Relaxed structures: P63/mmc MoS2(0001) on Fm-3m Rb2O(111)

9 cells of MoS2(0001) on 4 of Rb2O(111), with [2-1-10] along [10-1]; the film is strained by −0.4% and −0.4% in the plane and +0.9% along its normal. The learned potential PET-MAD placed the film on the substrate, for up to three pairs of terminations. DFT then relaxed up to 6 Å on each side of the interface, with the rest of the substrate held and the rest of the film rigid, and the same atoms of each slab alone.

The interface (36 Mo, 20 O, 40 Rb and 72 S atoms), relaxed in r2SCAN+rVV10:
168
Lattice="9.4834 0 0 -4.7417 8.2129 0 0 0 56" pbc="T T F"
Rb 2.376 1.365 6.635
Rb 7.118 1.365 6.635
Rb 0.005 5.471 6.635
Rb 4.747 5.471 6.635
O -0.007 2.737 7.804
O 4.735 2.737 7.804
O -2.378 6.844 7.804
O 2.364 6.844 7.804
Rb -2.368 4.105 8.752
Rb 2.374 4.105 8.752
Rb -4.739 8.211 8.752
Rb 0.003 8.211 8.752
Rb 0 2.737 10.717
Rb 4.742 2.737 10.717
Rb -2.371 6.843 10.717
Rb 2.371 6.843 10.717
O 0 0 11.698
O 4.742 0 11.698
O -2.371 4.106 11.698
O 2.371 4.106 11.698
Rb 2.371 1.369 12.666
Rb 7.113 1.369 12.666
Rb 0 5.475 12.666
Rb 4.742 5.475 12.666
Rb 0 0 14.602
Rb 4.742 0 14.602
Rb -2.371 4.106 14.602
Rb 2.371 4.106 14.602
O 2.371 1.369 15.57
O 7.113 1.369 15.57
O 0 5.475 15.57
O 4.742 5.475 15.57
Rb 0 2.738 16.538
Rb 4.742 2.738 16.538
Rb -2.371 6.844 16.538
Rb 2.371 6.844 16.538
Rb 2.371 1.369 18.474
Rb 7.113 1.369 18.474
Rb 0 5.475 18.474
Rb 4.742 5.475 18.474
O 0 2.738 19.442
O 4.742 2.738 19.442
O -2.371 6.844 19.442
O 2.371 6.844 19.442
Rb 4.744 0.018 20.449
Rb 2.383 4.088 20.447
Rb 7.092 4.101 20.445
Rb 0.007 0.001 20.455
Rb -0.013 2.765 22.421
Rb -2.339 6.827 22.43
Rb 2.356 6.817 22.407
Rb 4.737 2.737 22.511
O -2.364 4.112 23.25
O 2.349 4.105 23.257
O -4.739 8.207 23.251
O 0.017 8.19 23.252
Rb 2.281 1.338 24.52
Rb 7.172 1.308 24.495
Rb 4.743 5.562 24.528
Rb 0.021 5.47 24.588
S 0.091 1.732 27.655
S 3.265 1.734 27.687
S 6.404 1.735 27.691
S -1.494 4.463 27.667
S 1.677 4.464 27.664
S 4.835 4.454 27.685
S -3.066 7.203 27.653
S 0.093 7.212 27.669
S 3.249 7.204 27.654
Mo 1.67 0.816 29.223
Mo 4.833 0.813 29.244
Mo 7.997 0.815 29.225
Mo 0.092 3.555 29.227
Mo 3.248 3.557 29.24
Mo 6.418 3.557 29.242
Mo -1.488 6.291 29.226
Mo 1.672 6.291 29.227
Mo 4.833 6.295 29.223
S 0.093 1.728 30.786
S 3.246 1.726 30.799
S 6.42 1.726 30.801
S -1.482 4.47 30.795
S 1.668 4.47 30.795
S 4.833 4.474 30.798
S -3.07 7.205 30.785
S 0.092 7.197 30.795
S 3.255 7.204 30.786
S 1.673 0.817 33.891
S 4.834 0.817 33.891
S 7.995 0.817 33.891
S 0.092 3.554 33.891
S 3.253 3.554 33.891
S 6.415 3.554 33.891
S -1.488 6.292 33.891
S 1.673 6.292 33.891
S 4.834 6.292 33.891
Mo 0.092 1.729 35.451
Mo 3.253 1.729 35.451
Mo 6.415 1.729 35.451
Mo -1.488 4.467 35.451
Mo 1.673 4.467 35.451
Mo 4.834 4.467 35.451
Mo -3.069 7.205 35.451
Mo 0.092 7.205 35.451
Mo 3.253 7.205 35.451
S 1.673 0.817 37.011
S 4.834 0.817 37.011
S 7.995 0.817 37.011
S 0.092 3.554 37.011
S 3.253 3.554 37.011
S 6.415 3.554 37.011
S -1.488 6.292 37.011
S 1.673 6.292 37.011
S 4.834 6.292 37.011
S 0.09 1.728 40.143
S 3.251 1.728 40.143
S 6.412 1.728 40.143
S -1.49 4.466 40.143
S 1.671 4.466 40.143
S 4.832 4.466 40.143
S -3.071 7.204 40.143
S 0.09 7.204 40.143
S 3.251 7.204 40.143
Mo 1.671 0.816 41.703
Mo 4.832 0.816 41.703
Mo 7.993 0.816 41.703
Mo 0.09 3.553 41.703
Mo 3.251 3.553 41.703
Mo 6.412 3.553 41.703
Mo -1.49 6.291 41.703
Mo 1.671 6.291 41.703
Mo 4.832 6.291 41.703
S 0.09 1.729 43.263
S 3.251 1.729 43.263
S 6.412 1.729 43.263
S -1.49 4.466 43.263
S 1.671 4.466 43.263
S 4.832 4.466 43.263
S -3.071 7.204 43.263
S 0.09 7.204 43.263
S 3.251 7.204 43.263
S 1.667 0.818 46.313
S 4.829 0.818 46.313
S 7.99 0.818 46.313
S 0.087 3.556 46.313
S 3.248 3.556 46.313
S 6.409 3.556 46.313
S -1.494 6.293 46.313
S 1.667 6.293 46.313
S 4.829 6.293 46.313
Mo 0.087 1.729 47.872
Mo 3.248 1.729 47.872
Mo 6.409 1.729 47.872
Mo -1.494 4.467 47.872
Mo 1.667 4.467 47.872
Mo 4.828 4.467 47.872
Mo -3.075 7.204 47.872
Mo 0.086 7.204 47.872
Mo 3.248 7.204 47.872
S 1.668 0.818 49.43
S 4.829 0.818 49.43
S 7.99 0.818 49.43
S 0.088 3.555 49.43
S 3.249 3.555 49.43
S 6.41 3.555 49.43
S -1.493 6.293 49.43
S 1.668 6.293 49.43
S 4.829 6.293 49.43

The strained slab of P63/mmc MoS2(0001) alone (36 Mo and 72 S atoms), relaxed in r2SCAN+rVV10:
108
Lattice="9.4834 0 0 -4.7417 8.2129 0 0 0 35.84" pbc="T T F"
S 0.094 1.723 7.066
S 3.256 1.723 7.066
S 6.416 1.724 7.066
S -1.486 4.461 7.066
S 1.675 4.461 7.066
S 4.836 4.461 7.066
S -3.067 7.199 7.066
S 0.094 7.198 7.066
S 3.255 7.199 7.066
Mo 1.674 0.81 8.624
Mo 4.835 0.81 8.625
Mo 7.996 0.81 8.624
Mo 0.093 3.547 8.624
Mo 3.255 3.547 8.625
Mo 6.416 3.548 8.625
Mo -1.487 6.285 8.624
Mo 1.674 6.285 8.625
Mo 4.835 6.285 8.624
S 0.094 1.724 10.183
S 3.255 1.724 10.183
S 6.416 1.724 10.183
S -1.487 4.461 10.184
S 1.674 4.462 10.183
S 4.835 4.462 10.183
S -3.067 7.2 10.183
S 0.094 7.199 10.184
S 3.255 7.199 10.184
S 1.673 0.809 13.235
S 4.834 0.809 13.235
S 7.995 0.809 13.235
S 0.093 3.546 13.235
S 3.254 3.546 13.235
S 6.415 3.546 13.235
S -1.488 6.284 13.235
S 1.673 6.284 13.235
S 4.834 6.284 13.235
Mo 0.092 1.721 14.795
Mo 3.254 1.721 14.795
Mo 6.415 1.721 14.795
Mo -1.488 4.459 14.795
Mo 1.673 4.459 14.795
Mo 4.834 4.459 14.795
Mo -3.069 7.197 14.795
Mo 0.092 7.197 14.795
Mo 3.254 7.197 14.795
S 1.673 0.809 16.355
S 4.834 0.809 16.355
S 7.995 0.809 16.355
S 0.093 3.546 16.355
S 3.254 3.546 16.355
S 6.415 3.546 16.355
S -1.488 6.284 16.355
S 1.673 6.284 16.355
S 4.834 6.284 16.355
S 0.091 1.72 19.487
S 3.252 1.72 19.487
S 6.413 1.72 19.487
S -1.49 4.458 19.487
S 1.671 4.458 19.487
S 4.832 4.458 19.487
S -3.071 7.196 19.487
S 0.09 7.196 19.487
S 3.252 7.196 19.487
Mo 1.671 0.808 21.047
Mo 4.832 0.808 21.047
Mo 7.993 0.808 21.047
Mo 0.09 3.545 21.047
Mo 3.252 3.545 21.047
Mo 6.413 3.545 21.047
Mo -1.49 6.283 21.047
Mo 1.671 6.283 21.047
Mo 4.832 6.283 21.047
S 0.09 1.72 22.606
S 3.252 1.72 22.606
S 6.413 1.72 22.606
S -1.49 4.458 22.606
S 1.671 4.458 22.606
S 4.832 4.458 22.606
S -3.071 7.196 22.606
S 0.09 7.196 22.606
S 3.252 7.196 22.606
S 1.668 0.81 25.656
S 4.829 0.81 25.656
S 7.99 0.81 25.656
S 0.087 3.548 25.656
S 3.248 3.548 25.656
S 6.409 3.548 25.656
S -1.493 6.285 25.656
S 1.668 6.285 25.656
S 4.829 6.285 25.656
Mo 0.087 1.721 27.215
Mo 3.248 1.721 27.215
Mo 6.409 1.721 27.215
Mo -1.494 4.458 27.215
Mo 1.667 4.458 27.215
Mo 4.829 4.458 27.215
Mo -3.074 7.196 27.215
Mo 0.087 7.196 27.215
Mo 3.248 7.196 27.215
S 1.669 0.809 28.774
S 4.83 0.809 28.774
S 7.991 0.809 28.774
S 0.088 3.547 28.774
S 3.249 3.547 28.774
S 6.41 3.547 28.774
S -1.493 6.285 28.774
S 1.668 6.285 28.774
S 4.83 6.285 28.774
